Relaxed structures from a DFT study of an O vacancy near the interface of Hf0.5Zr0.5O2/SiO2 on Si(001)

They can include metastable forms and reference structures, such as a clean host or a free molecule. Learned potentials proposed many of the starting structures, and made any amorphous part.

A periodic cell (H4Hf17O129Si122Zr16, charge +1, net moment 1 μB), relaxed in r2SCAN:
288
Lattice="10.8885 0 0 0 10.8885 0 1.0861 -0.355 38.0228" pbc="T T T"
O 2.882 2.713 0.122
O 8.337 8.085 0.129
Si 4.057 3.838 0.307
Si 9.472 9.25 0.268
Si 1.634 1.703 0.431
Si 7.213 6.943 0.415
Si 2.031 7.035 0.377
Si 4.125 9.376 0.407
Si 7.518 1.759 0.585
Si 9.2 3.527 0.6
Si 0.256 8.125 1.534
Si 2.857 0.029 1.623
Si 8.497 -0.013 1.727
Si 5.691 2.757 1.665
Si 3.043 5.446 1.725
Si 8.318 5.362 1.744
Si 5.658 8.161 1.703
Si 0.126 2.733 1.851
Si 4.289 1.358 2.988
Si 9.788 6.768 2.975
Si 1.546 9.509 2.996
Si 7.043 9.534 3.039
Si 1.573 4.137 3.071
Si 6.953 4.094 3.145
Si 4.369 6.788 3.117
Si 9.805 1.269 3.196
Si 5.646 -0.001 4.382
Si 2.943 2.721 4.38
Si 8.37 2.691 4.433
Si 0.221 5.471 4.43
Si 8.418 8.139 4.362
Si 2.934 8.17 4.38
Si 5.667 5.45 4.527
Si 0.276 10.814 4.496
Si 6.999 1.345 5.774
Si 1.622 1.354 5.792
Si 4.269 4.067 5.798
Si 9.748 4.074 5.776
Si 1.581 6.827 5.773
Si 7.074 6.818 5.806
Si 4.299 9.524 5.766
Si 9.748 9.476 5.792
Si 8.378 -0.02 7.111
Si 0.229 2.713 7.135
Si 5.653 2.712 7.135
Si 2.924 5.456 7.131
Si 5.677 8.174 7.14
Si 2.967 0.002 7.163
Si 8.408 5.433 7.166
Si 0.221 8.141 7.161
Si 9.73 1.346 8.478
Si 4.329 1.367 8.527
Si 1.577 4.101 8.495
Si 7.012 4.066 8.499
Si 4.306 6.795 8.493
Si 9.759 6.793 8.54
Si 1.582 9.514 8.501
Si 7.041 9.534 8.507
Si 11.07 -0.034 9.834
Si 2.969 2.772 9.843
Si 5.708 0.014 9.874
Si 8.361 2.693 9.856
Si 5.661 5.432 9.864
Si 11.112 5.43 9.891
Si 2.963 8.167 9.86
Si 8.382 8.165 9.883
Si 1.573 1.368 11.082
Si 9.695 4.073 11.203
Si 1.597 6.811 11.226
Si 7 6.804 11.229
Si 4.364 9.527 11.202
Si 7.041 1.349 11.295
Si 4.331 4.094 11.281
Si 9.719 9.527 11.276
Si 2.978 0.075 12.414
Si 11.072 2.646 12.444
Si 2.978 5.506 12.614
Si 8.35 5.451 12.586
Si 5.69 8.174 12.636
Si 11.123 8.165 12.591
Si 8.344 -0.046 12.707
Si 5.692 2.721 12.669
Si 1.54 4.034 13.721
Si 1.678 9.601 13.765
Si 4.292 1.304 13.941
Si 9.794 1.32 13.947
Si 9.742 6.808 13.944
Si 7.024 4.114 14.048
Si 4.263 6.917 14.056
Si 7.01 9.476 14.161
Si 2.638 2.511 15.075
Si 10.95 5.177 15.085
Si 0.57 0.184 15.181
Si 8.741 2.967 15.212
Si 3.29 8.77 15.24
Si 5.859 5.769 15.321
Si 5.106 10.395 15.254
Si 8.247 7.846 15.466
O 1.583 1.388 15.633
O 9.861 4.08 15.71
O 7.072 6.76 15.791
H 0.856 5.809 16.163
O 3.073 3.329 16.416
O 8.191 2.2 16.553
O 11.212 10.254 16.59
H 5.384 -0.061 16.656
O 5.103 5.428 16.73
O 2.506 8.656 16.715
O 8.916 8.12 16.957
Si 1.297 9.366 17.554
O 6.489 3.596 17.912
Si 7.863 2.751 18.035
Si 2.596 3.392 17.957
O 10.027 5.934 17.988
O 1.072 3.991 18.079
Si 5.306 4.675 18.131
Si 9.791 7.526 18.193
O 11.233 8.255 18.25
O 9.229 3.498 18.546
O 2.668 1.913 18.586
Si 10.51 4.52 18.632
O 3.826 4.219 18.652
O 1.969 10.265 18.728
O 7.437 1.562 19.023
O 5.918 5.61 19.312
Si 2.059 0.776 19.535
O 9.01 7.761 19.635
O 11.443 1.286 19.913
O 6.633 10.135 20.019
O 10.752 4.794 20.209
Si 7.51 0.601 20.299
O 9.102 0.291 20.49
Si 6.359 5.242 20.823
O 2.922 0.621 20.897
Si 10.378 1.063 21.077
O 7.819 4.624 21.118
Si 9.206 8.042 21.22
Hf 5.983 8.841 21.326
O 5.281 4.193 21.474
O 6.332 6.716 21.528
O 10.379 9.014 21.571
O 7.059 1.259 21.701
O 3.257 5.797 21.714
Zr 9.736 4.519 21.807
O 10.027 2.452 21.918
O 4.127 8.286 21.956
O 7.855 8.614 22.04
O 9.359 6.653 22.11
O 2.84 3.183 22.201
Si 3.887 4.399 22.229
O 1.532 7.71 22.208
O 11.035 0.331 22.376
Si 3.005 7.218 22.423
O 5.423 10.294 22.633
Hf 3.128 1.09 22.794
Zr 0.674 9.271 23.147
O 11.299 4.84 23.184
Zr 7.582 6.677 23.342
O 2.571 10.017 23.325
Hf 6.575 0.881 23.586
O 4.885 1.966 23.617
O 1.588 1.863 23.788
O 6.448 5.054 23.849
O 3.835 4.62 23.896
Hf 10.427 1.593 23.974
O 8.402 2.01 24.041
O 8.852 4.916 23.972
O 3.324 7.228 24.103
O 5.866 7.649 24.093
Hf 1.841 3.869 24.219
Zr 4.422 9.23 24.167
O 11.468 7.878 24.735
O 10.617 -0.21 24.798
Zr 10.425 6.07 24.768
O 8.716 7.508 24.824
Zr 7.504 3.658 25.033
Hf 5.019 5.969 25.017
O 6.212 10.183 24.978
O 3.689 0.373 25.144
O 10.978 3.12 25.314
O 1.378 5.513 25.522
O 6.566 1.719 25.593
Zr 4.529 2.245 25.781
O 2.687 3.062 25.974
O 5.588 4.077 25.972
Hf 2.137 7.355 26.072
O 3.702 8.795 26.105
O 6.69 6.332 26.356
O 3.756 6.073 26.573
O 8.601 9.809 26.577
O 9.77 6.04 26.664
Hf 8.282 7.646 26.816
Hf 10.514 10.467 26.835
Zr 6.779 -0.232 26.856
O 1.437 0.825 26.936
O 1.258 9.156 26.947
O 7.998 3.799 26.955
Zr 3.007 10.507 26.971
O 9.924 1.508 27.112
Hf 0.915 2.756 27.2
O 4.705 0.921 27.431
O 6.578 8.798 27.708
Zr 6.476 4.982 27.908
O 1.852 6.894 28.125
O 9.944 7.982 28.091
O 7.27 1.193 28.247
O 10.368 3.974 28.326
Hf 8.852 2.569 28.391
O 2.223 3.763 28.419
O 4.893 3.685 28.453
Zr 3.317 5.486 28.554
O 7.988 6.246 28.61
Hf 9.92 5.932 28.785
O 5.183 6.404 28.917
O 10.591 10.369 28.941
O 2.715 9.789 28.984
Zr 11.686 8.547 29.074
Zr 5.601 1.974 29.253
O 0.856 1.894 29.467
O 7.288 3.522 29.476
Hf 5.796 8.269 29.528
O 5.455 10.451 29.718
O 3.762 1.563 29.996
O 10.982 6.959 30.221
Hf 2.312 2.97 30.314
O 9.179 1.898 30.355
O 2.919 5.094 30.462
Hf 3.67 10.402 30.567
Zr 10.911 0.468 30.692
O 7.17 7.904 30.784
O 4.35 8.463 30.927
O 9.354 4.73 30.986
O 11.715 9.385 31.008
O 5.853 2.744 31.361
Zr 8.013 3.098 31.431
O 1.961 0.94 31.681
O 0.961 3.781 31.679
Si 10.492 4.549 32.117
O 3.428 3.399 32.218
O 2.308 7.247 32.309
Hf 11.068 7.895 32.27
Si 7.597 8.402 32.258
O 7.458 10.007 32.316
O 9.871 0.169 32.399
Zr 2.431 5.221 32.544
O 9.091 7.896 32.465
Si 4.82 2.705 32.63
O 7.748 1.689 32.747
O 3.237 9.918 32.704
O 11.142 5.853 32.791
O 4.317 1.179 32.937
Si 8.389 0.238 33.035
Si 2.797 0.553 33.047
O 4.811 6.056 32.994
Hf 3.957 8.029 32.993
O 9.759 3.544 33.197
O 6.404 7.895 33.331
O 5.456 3.399 33.959
O 11.252 8.771 34.029
Si 6.048 6.395 34.061
O 7.531 5.713 34.296
O 1.999 0.761 34.394
O 2.47 5.252 34.496
O 8.239 0.033 34.645
Si 10.043 3.375 34.856
O 3.399 7.678 34.867
O 11.569 2.832 35.144
O 9.356 7.454 35.295
O 3.524 2.546 35.409
O 8.832 2.464 35.367
O 9.791 4.867 35.41
Si 2.015 1.919 35.544
Si 5.144 2.823 35.481
Si 8.65 6.021 35.504
Si 2.479 6.494 35.541
Si 10.817 8.186 35.466
O 6.222 1.59 35.585
Si 7.819 1.219 35.672
O 11.873 7.024 35.843
O 5.477 3.821 36.72
O 10.831 9.264 36.697
O 7.89 6 36.938
O 1.921 1.22 36.992
O 2.93 5.895 36.973
O 8.145 0.746 37.163
H 5.846 9.596 37.212
H 10.779 3.554 37.284
O 4.119 7.893 37.951

A periodic cell (H4Hf17O129Si122Zr16, charge +2), relaxed in r2SCAN:
288
Lattice="10.8885 0 0 0 10.8885 0 1.0861 -0.355 38.0228" pbc="T T T"
O 2.882 2.717 0.142
O 8.338 8.09 0.149
Si 4.059 3.84 0.297
Si 9.477 9.251 0.259
Si 1.635 1.703 0.424
Si 7.215 6.944 0.411
Si 2.033 7.03 0.364
Si 4.129 9.376 0.396
Si 7.522 1.758 0.573
Si 9.206 3.529 0.594
Si 0.26 8.122 1.534
Si 2.862 0.029 1.621
Si 8.501 -0.011 1.724
Si 5.696 2.757 1.663
Si 3.046 5.445 1.725
Si 8.323 5.36 1.744
Si 5.659 8.162 1.703
Si 0.126 2.732 1.852
Si 4.292 1.359 2.98
Si 9.791 6.767 2.968
Si 1.549 9.509 2.988
Si 7.046 9.536 3.031
Si 1.576 4.136 3.063
Si 6.953 4.095 3.14
Si 4.368 6.79 3.112
Si 9.804 1.27 3.192
Si 5.65 0 4.381
Si 2.945 2.72 4.381
Si 8.37 2.693 4.436
Si 0.221 5.47 4.43
Si 8.42 8.139 4.362
Si 2.934 8.172 4.382
Si 5.666 5.45 4.526
Si 0.278 10.812 4.495
Si 7 1.344 5.772
Si 1.622 1.353 5.787
Si 4.271 4.066 5.795
Si 9.75 4.075 5.772
Si 1.582 6.825 5.768
Si 7.074 6.817 5.8
Si 4.301 9.526 5.76
Si 9.75 9.474 5.787
Si 8.38 -0.021 7.114
Si 0.23 2.712 7.138
Si 5.654 2.712 7.138
Si 2.925 5.455 7.134
Si 5.678 8.174 7.141
Si 2.968 0.001 7.165
Si 8.408 5.432 7.168
Si 0.222 8.14 7.163
Si 9.73 1.345 8.476
Si 4.329 1.366 8.524
Si 1.577 4.1 8.494
Si 7.013 4.066 8.498
Si 4.308 6.794 8.49
Si 9.758 6.793 8.537
Si 1.583 9.513 8.497
Si 7.042 9.532 8.505
Si 11.07 -0.036 9.839
Si 2.969 2.77 9.85
Si 5.708 0.013 9.879
Si 8.361 2.692 9.863
Si 5.661 5.431 9.871
Si 11.112 5.43 9.895
Si 2.964 8.167 9.865
Si 8.382 8.163 9.889
Si 1.574 1.365 11.082
Si 9.696 4.073 11.203
Si 1.598 6.81 11.225
Si 7 6.803 11.231
Si 4.365 9.523 11.201
Si 7.039 1.347 11.297
Si 4.331 4.093 11.283
Si 9.719 9.526 11.276
Si 2.978 0.073 12.425
Si 11.073 2.644 12.454
Si 8.35 5.448 12.598
Si 2.977 5.506 12.62
Si 5.691 8.174 12.646
Si 11.122 8.162 12.597
Si 8.342 -0.049 12.714
Si 5.692 2.72 12.678
Si 1.539 4.036 13.722
Si 1.678 9.595 13.766
Si 4.293 1.302 13.947
Si 9.794 1.315 13.945
Si 9.743 6.806 13.947
Si 7.022 4.111 14.054
Si 4.259 6.919 14.057
Si 7.01 9.476 14.167
Si 2.635 2.515 15.085
Si 10.953 5.177 15.097
Si 0.57 0.178 15.193
Si 8.741 2.958 15.226
Si 5.854 5.768 15.335
Si 3.288 8.771 15.254
Si 5.109 10.398 15.267
Si 8.251 7.843 15.48
O 1.579 1.387 15.623
O 9.863 4.074 15.7
O 7.073 6.758 15.781
H 0.862 5.808 16.17
O 3.067 3.334 16.419
O 8.195 2.188 16.558
O 11.214 10.246 16.591
H 5.394 -0.057 16.664
O 5.09 5.438 16.734
O 2.503 8.653 16.718
O 8.919 8.118 16.959
Si 1.296 9.362 17.569
O 6.492 3.607 17.875
Si 7.858 2.753 18.04
Si 2.593 3.391 17.967
O 10.026 5.929 17.977
O 1.069 3.991 18.075
Si 5.306 4.675 18.135
Si 9.79 7.519 18.204
O 11.233 8.248 18.251
O 9.227 3.498 18.538
O 2.667 1.907 18.578
Si 10.508 4.52 18.641
O 3.828 4.215 18.652
O 1.971 10.266 18.729
O 7.411 1.576 19.028
O 5.926 5.605 19.309
Si 2.062 0.777 19.543
O 9.004 7.754 19.634
O 11.447 1.289 19.912
O 6.631 10.136 20.013
O 10.75 4.8 20.211
Si 7.506 0.602 20.298
O 9.103 0.301 20.462
Si 6.362 5.245 20.826
O 2.928 0.621 20.897
Si 10.373 1.065 21.072
O 7.821 4.621 21.11
Si 9.205 8.044 21.221
Hf 5.982 8.847 21.33
O 5.282 4.195 21.471
O 6.337 6.721 21.523
O 10.383 9.015 21.552
O 7.067 1.254 21.703
O 3.257 5.797 21.709
Zr 9.733 4.52 21.815
O 10.023 2.456 21.91
O 4.126 8.286 21.947
O 7.857 8.622 22.039
O 9.356 6.656 22.109
O 2.844 3.182 22.198
Si 3.887 4.399 22.228
O 1.531 7.71 22.201
O 11.02 0.329 22.371
Si 3.004 7.218 22.418
O 5.414 10.302 22.63
Hf 3.133 1.091 22.799
Zr 0.673 9.271 23.14
O 11.3 4.842 23.18
Zr 7.581 6.685 23.344
O 2.566 10.017 23.319
Hf 6.576 0.881 23.589
O 4.889 1.973 23.618
O 1.585 1.862 23.78
O 6.448 5.06 23.844
O 3.835 4.621 23.893
Hf 10.425 1.592 23.971
O 8.402 2.014 24.038
O 8.852 4.919 23.966
O 3.324 7.23 24.098
O 5.864 7.654 24.086
Hf 1.841 3.868 24.215
Zr 4.418 9.233 24.164
O 11.468 7.88 24.729
O 10.617 -0.21 24.794
Zr 10.427 6.072 24.764
O 8.718 7.512 24.821
Zr 7.503 3.661 25.028
Hf 5.017 5.972 25.012
O 6.21 10.184 24.975
O 3.687 0.377 25.134
O 10.978 3.122 25.309
O 1.378 5.514 25.518
O 6.567 1.72 25.594
Zr 4.53 2.251 25.778
O 2.685 3.062 25.969
O 5.588 4.08 25.967
Hf 2.135 7.356 26.067
O 3.7 8.797 26.1
O 6.69 6.335 26.35
O 3.756 6.076 26.571
O 8.599 9.811 26.574
O 9.77 6.041 26.659
Hf 8.281 7.649 26.812
Hf 10.513 10.467 26.83
Zr 6.778 -0.231 26.852
O 1.435 0.827 26.933
O 1.257 9.157 26.943
O 7.997 3.801 26.95
Zr 3.006 10.511 26.964
O 9.922 1.509 27.106
Hf 0.913 2.757 27.194
O 4.701 0.923 27.426
O 6.577 8.797 27.702
Zr 6.475 4.986 27.902
O 1.847 6.891 28.121
O 9.945 7.984 28.085
O 7.267 1.193 28.245
O 10.365 3.974 28.326
Hf 8.848 2.57 28.383
O 4.889 3.686 28.446
O 2.221 3.763 28.416
Zr 3.315 5.486 28.547
O 7.989 6.245 28.606
Hf 9.922 5.934 28.774
O 5.181 6.405 28.915
O 10.591 10.369 28.937
O 2.717 9.784 28.978
Zr 11.686 8.549 29.067
Zr 5.597 1.975 29.243
O 0.854 1.894 29.464
O 7.283 3.521 29.471
Hf 5.796 8.27 29.519
O 5.45 10.447 29.709
O 3.76 1.561 29.995
O 10.978 6.962 30.221
Hf 2.31 2.969 30.308
O 9.175 1.896 30.35
O 2.918 5.096 30.46
Hf 3.667 10.401 30.56
Zr 10.908 0.469 30.686
O 7.181 7.916 30.769
O 4.356 8.463 30.933
O 9.342 4.727 31
O 11.72 9.387 31.004
O 5.851 2.738 31.357
Zr 8.008 3.095 31.419
O 1.958 0.942 31.68
O 0.957 3.783 31.673
Si 10.489 4.548 32.121
O 3.424 3.399 32.217
Si 7.605 8.413 32.243
O 2.308 7.249 32.313
Hf 11.069 7.896 32.256
O 7.456 10.016 32.314
O 9.872 0.17 32.398
Zr 2.424 5.219 32.531
O 9.094 7.903 32.468
Si 4.817 2.703 32.623
O 3.233 9.918 32.706
O 7.753 1.699 32.757
O 11.141 5.854 32.791
O 4.314 1.18 32.945
Si 8.391 0.246 33.031
Si 2.793 0.555 33.043
O 4.815 6.049 32.982
Hf 3.955 8.037 32.984
O 9.771 3.543 33.21
O 6.41 7.894 33.315
O 5.455 3.399 33.954
Si 6.055 6.397 34.03
O 11.261 8.768 34.025
O 7.531 5.714 34.305
O 1.999 0.766 34.395
O 2.474 5.244 34.49
O 8.244 0.035 34.644
Si 10.048 3.377 34.86
O 3.419 7.668 34.872
O 11.573 2.837 35.165
O 9.365 7.455 35.308
O 3.528 2.545 35.425
O 8.841 2.465 35.387
O 9.79 4.866 35.427
Si 2.019 1.921 35.541
Si 5.147 2.824 35.471
Si 8.656 6.024 35.507
Si 2.489 6.485 35.529
Si 10.83 8.183 35.456
O 6.227 1.596 35.591
Si 7.823 1.22 35.666
O 11.888 7.027 35.849
O 5.479 3.821 36.719
O 10.838 9.261 36.695
O 7.889 6.005 36.942
O 1.924 1.218 36.994
O 2.936 5.886 36.971
O 8.141 0.74 37.163
H 5.848 9.594 37.201
H 10.799 3.571 37.29
O 4.118 7.893 37.959

A periodic cell (H4Hf17O129Si122Zr16), relaxed in r2SCAN:
288
Lattice="10.8885 0 0 0 10.8885 0 1.0861 -0.355 38.0228" pbc="T T T"
O 2.923 2.71 0.155
O 8.408 8.137 0.22
Si 4.092 3.845 0.292
Si 2.079 7.034 0.349
Si 9.545 9.302 0.317
Si 1.681 1.689 0.436
Si 4.181 9.374 0.414
Si 7.322 6.955 0.485
Si 7.562 1.785 0.592
Si 9.26 3.541 0.624
Si 0.324 8.135 1.545
Si 2.916 0.029 1.637
Si 5.737 2.782 1.67
Si 3.085 5.453 1.719
Si 5.712 8.161 1.718
Si 8.536 0.019 1.756
Si 8.401 5.367 1.805
Si 0.178 2.726 1.865
Si 4.342 1.37 2.994
Si 9.864 6.787 3.007
Si 1.604 9.513 3.012
Si 1.623 4.142 3.074
Si 4.409 6.79 3.122
Si 7.087 9.547 3.053
Si 9.847 1.286 3.223
Si 6.998 4.102 3.167
Si 5.69 0.008 4.396
Si 2.988 2.727 4.387
Si 2.983 8.173 4.395
Si 8.466 8.15 4.376
Si 8.411 2.702 4.459
Si 0.28 5.474 4.451
Si 5.706 5.459 4.54
Si 0.32 10.817 4.507
Si 7.04 1.349 5.793
Si 1.663 1.361 5.8
Si 4.31 4.072 5.81
Si 9.791 4.086 5.793
Si 1.632 6.831 5.793
Si 7.114 6.827 5.815
Si 4.342 9.532 5.779
Si 9.791 9.483 5.807
Si 8.418 -0.017 7.127
Si 0.267 2.716 7.146
Si 5.689 2.716 7.148
Si 2.967 5.458 7.149
Si 3.003 0.006 7.174
Si 8.444 5.44 7.178
Si 0.26 8.143 7.173
Si 5.717 8.18 7.152
Si 4.362 1.372 8.538
Si 9.766 1.35 8.492
Si 1.612 4.104 8.508
Si 7.046 4.072 8.511
Si 4.344 6.799 8.508
Si 1.616 9.518 8.512
Si 7.078 9.538 8.521
Si 9.793 6.798 8.553
Si 11.102 -0.033 9.848
Si 5.738 0.017 9.883
Si 8.391 2.695 9.867
Si 2.999 2.772 9.857
Si 5.693 5.433 9.878
Si 11.141 5.43 9.901
Si 2.994 8.169 9.871
Si 8.414 8.166 9.896
Si 1.601 1.371 11.096
Si 9.722 4.074 11.214
Si 1.624 6.811 11.234
Si 7.029 6.806 11.241
Si 4.391 9.531 11.211
Si 7.067 1.351 11.305
Si 4.358 4.096 11.294
Si 9.748 9.527 11.288
Si 3.004 0.075 12.426
Si 11.094 2.645 12.456
Si 8.374 5.448 12.598
Si 2.999 5.505 12.624
Si 5.712 8.176 12.642
Si 11.147 8.16 12.601
Si 8.365 -0.047 12.716
Si 5.716 2.719 12.681
Si 1.56 4.033 13.732
Si 1.699 9.598 13.771
Si 4.314 1.304 13.957
Si 9.811 1.319 13.955
Si 9.763 6.804 13.955
Si 7.042 4.114 14.06
Si 4.28 6.922 14.06
Si 7.027 9.476 14.168
Si 2.651 2.507 15.087
Si 10.967 5.172 15.099
Si 0.584 0.175 15.186
Si 8.754 2.959 15.226
Si 5.868 5.769 15.326
Si 3.305 8.77 15.254
Si 5.125 10.392 15.268
Si 8.259 7.842 15.469
O 1.598 1.377 15.632
O 9.878 4.071 15.715
O 7.084 6.757 15.794
H 0.875 5.802 16.176
O 3.068 3.321 16.431
O 8.196 2.188 16.559
O 11.22 10.243 16.589
H 5.408 -0.065 16.668
O 5.088 5.435 16.721
O 2.515 8.653 16.723
O 8.93 8.126 16.95
Si 1.302 9.361 17.565
O 6.479 3.603 17.87
Si 7.846 2.75 18.037
Si 2.584 3.386 17.973
O 10.023 5.93 17.976
O 1.06 3.987 18.082
Si 5.296 4.676 18.123
Si 9.79 7.522 18.195
O 11.237 8.245 18.248
O 9.213 3.499 18.541
O 2.654 1.91 18.604
O 3.818 4.22 18.649
Si 10.496 4.519 18.642
O 1.97 10.265 18.731
O 7.39 1.577 19.026
O 5.913 5.608 19.295
Si 2.046 0.77 19.558
O 8.989 7.758 19.616
O 11.424 1.27 19.914
O 6.595 10.136 20.005
O 10.731 4.799 20.212
Si 7.477 0.597 20.296
O 9.074 0.294 20.448
Si 6.335 5.247 20.817
O 2.905 0.611 20.914
Si 10.341 1.057 21.069
O 7.79 4.614 21.097
Si 9.176 8.042 21.207
Hf 5.948 8.853 21.334
O 5.246 4.201 21.452
O 6.312 6.725 21.506
O 10.358 9.009 21.535
O 7.04 1.242 21.703
O 3.219 5.796 21.685
Zr 9.702 4.513 21.813
O 9.989 2.451 21.897
O 4.088 8.283 21.904
O 7.832 8.626 22.024
O 9.319 6.651 22.087
O 2.819 3.175 22.19
Si 3.852 4.402 22.214
O 1.496 7.707 22.182
O 10.97 0.318 22.372
Si 2.971 7.22 22.395
O 5.367 10.31 22.626
Hf 3.112 1.086 22.822
Zr 11.523 9.261 23.136
O 11.266 4.837 23.167
Zr 7.553 6.686 23.335
O 2.526 10.005 23.312
Hf 6.539 0.88 23.597
O 4.866 1.987 23.619
O 1.541 1.855 23.76
O 6.416 5.063 23.815
O 3.795 4.636 23.873
O 8.817 4.914 23.948
Hf 10.385 1.581 23.978
O 8.363 2.013 24.026
O 3.295 7.237 24.071
O 5.833 7.663 24.059
Hf 1.808 3.86 24.207
Zr 4.378 9.236 24.163
O 11.431 7.862 24.71
O 10.569 -0.226 24.783
Zr 10.389 6.056 24.768
O 8.689 7.509 24.807
Zr 7.462 3.66 25.019
Hf 4.985 5.975 24.991
O 6.17 10.183 24.97
O 3.653 0.38 25.104
O 10.941 3.118 25.296
O 1.346 5.505 25.506
O 6.536 1.716 25.594
Zr 4.5 2.244 25.804
O 2.653 3.046 25.936
O 5.549 4.079 25.93
Hf 2.098 7.348 26.061
O 3.66 8.796 26.086
O 6.662 6.313 26.319
O 3.721 6.08 26.538
O 9.726 6.023 26.649
O 8.545 9.806 26.562
Hf 8.237 7.644 26.802
Hf 10.459 10.451 26.831
Zr 6.718 -0.244 26.866
O 1.385 0.813 26.889
O 7.963 3.789 26.933
O 1.21 9.145 26.919
Zr 2.947 10.498 26.959
O 9.871 1.5 27.089
Hf 0.868 2.738 27.198
O 4.663 0.881 27.409
O 6.528 8.769 27.674
Zr 6.436 4.963 27.889
O 1.808 6.88 28.098
O 9.899 7.98 28.052
O 7.23 1.184 28.236
O 10.322 3.971 28.322
Hf 8.811 2.558 28.387
O 4.863 3.635 28.381
O 2.206 3.708 28.368
Zr 3.265 5.452 28.523
O 7.935 6.255 28.591
Hf 9.869 5.932 28.778
O 5.149 6.356 28.89
O 2.655 9.793 28.95
O 10.541 10.36 28.916
Zr 11.637 8.539 29.068
Zr 5.553 1.951 29.257
O 11.69 1.871 29.421
O 7.246 3.519 29.455
Hf 5.776 8.229 29.509
O 5.438 10.441 29.686
O 3.712 1.549 29.974
O 10.908 6.969 30.197
O 9.128 1.893 30.344
Hf 2.234 2.97 30.315
O 2.784 5.067 30.378
Hf 3.644 10.378 30.535
Zr 10.871 0.457 30.681
O 7.161 7.94 30.774
O 4.297 8.431 30.827
O 9.267 4.721 31.022
O 11.651 9.395 30.977
O 5.808 2.737 31.337
Zr 7.962 3.09 31.424
O 11.758 3.777 31.62
O 1.9 0.937 31.687
Si 10.448 4.567 32.126
O 3.357 3.376 32.168
O 9.783 0.1 32.346
O 2.163 7.349 32.301
Hf 11.04 7.93 32.307
Si 7.55 8.351 32.288
O 7.347 9.952 32.448
Zr 2.458 5.301 32.516
O 9.048 7.901 32.523
Si 4.755 2.716 32.599
O 4.329 6.004 32.62
O 3.249 9.899 32.613
O 7.716 1.67 32.741
O 11.053 5.891 32.779
O 4.289 1.185 32.926
Hf 3.973 7.897 32.919
Si 8.333 0.21 33.044
Si 2.789 0.508 33.016
O 9.767 3.552 33.242
O 6.359 7.711 33.291
O 5.417 3.413 33.921
O 11.262 8.844 34.061
O 2.046 0.694 34.406
O 7.77 5.822 34.414
O 2.341 5.25 34.506
Si 6.256 6.487 34.52
O 8.291 0.082 34.67
O 3.446 7.642 34.827
Si 10.111 3.38 34.872
O 11.598 2.75 35.166
O 3.548 2.52 35.428
O 8.86 2.534 35.423
Si 5.157 2.841 35.447
O 9.493 7.503 35.443
Si 2.055 1.862 35.539
O 10.001 4.872 35.482
Si 2.518 6.49 35.519
Si 10.925 8.282 35.524
O 6.262 1.633 35.569
Si 8.877 6.033 35.603
Si 7.858 1.272 35.679
O 1.107 7.16 35.949
O 5.491 3.822 36.711
O 10.899 9.362 36.764
O 1.976 1.18 37.007
O 2.996 5.883 36.959
O 8.084 5.953 37.028
O 8.164 0.786 37.178
H 5.909 9.604 37.23
H 10.861 3.582 37.324
O 4.171 7.9 37.959
